Relaxed structures: P-3m1 HfTe2(0001) on P63/mmc Hf3Al3C5(0001)

3 cells of HfTe2(0001) on 4 of Hf3Al3C5(0001), with [01-10] along [11-20]; the film is strained by −3.5% and −3.5% in the plane and +2.7% along its normal. The learned potential PET-MAD placed the film on the substrate, for up to three pairs of terminations. DFT then relaxed up to 6 Å on each side of the interface, with the rest of the substrate held and the rest of the film rigid, and the same atoms of each slab alone.

The interface (12 Al, 20 C, 18 Hf and 12 Te atoms), relaxed in r2SCAN+rVV10:
62
Lattice="6.6245 0 0 -3.3123 5.737 0 0 0 38.4" pbc="T T F"
Al 1.653 2.866 6.651
Al 4.966 2.866 6.651
Al -0.003 5.735 6.651
Al 3.31 5.735 6.651
C 1.653 0.953 6.871
C 4.966 0.953 6.871
C -0.003 3.822 6.871
C 3.31 3.822 6.871
Al 1.658 0.957 8.831
Al 4.97 0.957 8.831
Al 0.001 3.826 8.831
Al 3.314 3.826 8.831
C 0 0.001 9.741
C 3.313 0.001 9.741
C -1.656 2.869 9.741
C 1.657 2.869 9.741
Hf 0 1.911 11.123
Hf 3.312 1.911 11.123
Hf -1.657 4.78 11.123
Hf 1.656 4.78 11.123
C 1.656 0.956 12.419
C 4.968 0.956 12.419
C 0 3.825 12.419
C 3.312 3.825 12.419
Hf 3.316 0 13.747
Hf -1.65 2.868 13.748
Hf 1.661 2.87 13.749
Hf -3.307 5.735 13.746
C 0.004 1.916 15.128
C 3.318 1.915 15.123
C -1.652 4.783 15.125
C 1.66 4.784 15.127
Hf 1.657 0.961 16.346
Hf 4.972 0.957 16.346
Hf 3.322 3.826 16.348
Hf 0.005 3.834 16.359
C 0.02 0.025 17.904
C 1.656 2.852 17.916
C 4.934 2.896 17.911
C 0.046 5.724 17.876
Al -0.026 1.93 18.612
Al 3.299 1.891 18.598
Al -1.639 4.824 18.606
Al 1.704 4.769 18.604
Te 2.387 0.392 21.141
Te -0.776 2.316 21.236
Te 2.45 4.321 21.218
Hf 3.563 2.339 22.989
Hf 0.247 4.285 23.049
Hf 0.276 0.439 23.109
Te 4.656 0.462 24.825
Te 1.387 2.377 24.823
Te -1.959 4.221 24.825
Te 2.47 0.459 28.072
Te -0.843 2.371 28.072
Te 2.47 4.283 28.072
Hf 0.264 0.454 29.881
Hf 3.576 2.366 29.881
Hf 0.264 4.278 29.881
Te 4.676 0.459 31.691
Te 1.364 2.371 31.691
Te -1.948 4.283 31.691

The strained slab of P-3m1 HfTe2(0001) alone (6 Hf and 12 Te atoms), relaxed in r2SCAN+rVV10:
18
Lattice="6.6245 0 0 -3.3123 5.737 0 0 0 24" pbc="T T F"
Te 2.473 0.494 6.725
Te -0.839 2.406 6.725
Te 2.473 4.319 6.725
Hf 0.269 0.49 8.534
Hf 3.581 2.402 8.534
Hf 0.269 4.315 8.534
Te 4.684 0.497 10.345
Te 1.372 2.41 10.345
Te -1.94 4.322 10.345
Te 2.481 0.493 13.655
Te -0.831 2.405 13.655
Te 2.481 4.317 13.655
Hf 0.276 0.487 15.465
Hf 3.588 2.4 15.465
Hf 0.276 4.312 15.465
Te 4.688 0.492 17.275
Te 1.375 2.405 17.275
Te -1.937 4.317 17.275

The interface (12 Al, 20 C, 18 Hf and 12 Te atoms), relaxed in r2SCAN+rVV10:
62
Lattice="6.6245 0 0 -3.3123 5.737 0 0 0 40.32" pbc="T T F"
Al 0.004 1.913 7.348
Al 3.317 1.913 7.348
Al -1.652 4.782 7.348
Al 1.661 4.782 7.348
C -1.651 2.868 7.885
C 1.661 2.868 7.885
C -3.307 5.736 7.885
C 0.005 5.736 7.885
Hf 1.655 0.956 9.559
Hf 4.968 0.956 9.559
Hf -0.001 3.824 9.559
Hf 3.312 3.824 9.559
C -0.001 1.911 10.756
C 3.311 1.911 10.756
C -1.657 4.779 10.756
C 1.655 4.779 10.756
Hf 0 0 12.122
Hf 3.312 0 12.122
Hf -1.656 2.869 12.122
Hf 1.656 2.869 12.122
C 1.656 0.956 13.479
C 4.968 0.956 13.479
C 0 3.825 13.479
C 3.312 3.825 13.479
Hf 0 1.912 14.776
Hf 3.312 1.912 14.771
Hf -1.655 4.781 14.772
Hf 1.656 4.78 14.77
C 0.001 0.002 16.16
C -1.654 2.866 16.161
C 1.659 2.867 16.158
C -0.001 5.734 16.154
Al 4.959 0.947 17.064
Al 1.664 0.955 17.07
Al 0.006 3.827 17.066
Al 3.315 3.827 17.055
C 4.957 0.946 19.023
C 1.66 0.958 19.031
C 0.007 3.815 19.024
C 3.323 3.831 19.011
Al 4.97 2.863 19.247
Al -0.003 0.007 19.261
Al 1.665 2.872 19.274
Al -0.009 5.727 19.321
Te -0.456 1.464 22.496
Te 2.843 3.355 22.504
Te -0.445 5.286 22.493
Hf 3.961 1.456 24.32
Hf 0.649 3.364 24.324
Hf -2.669 5.281 24.295
Te 1.75 1.447 26.118
Te -1.563 3.377 26.113
Te 1.757 5.281 26.116
Te -0.464 1.444 29.377
Te 2.848 3.357 29.377
Te -0.464 5.269 29.377
Hf 3.955 1.439 31.187
Hf 0.643 3.352 31.187
Hf -2.67 5.264 31.187
Te 1.743 1.444 32.997
Te -1.57 3.356 32.997
Te 1.742 5.269 32.997
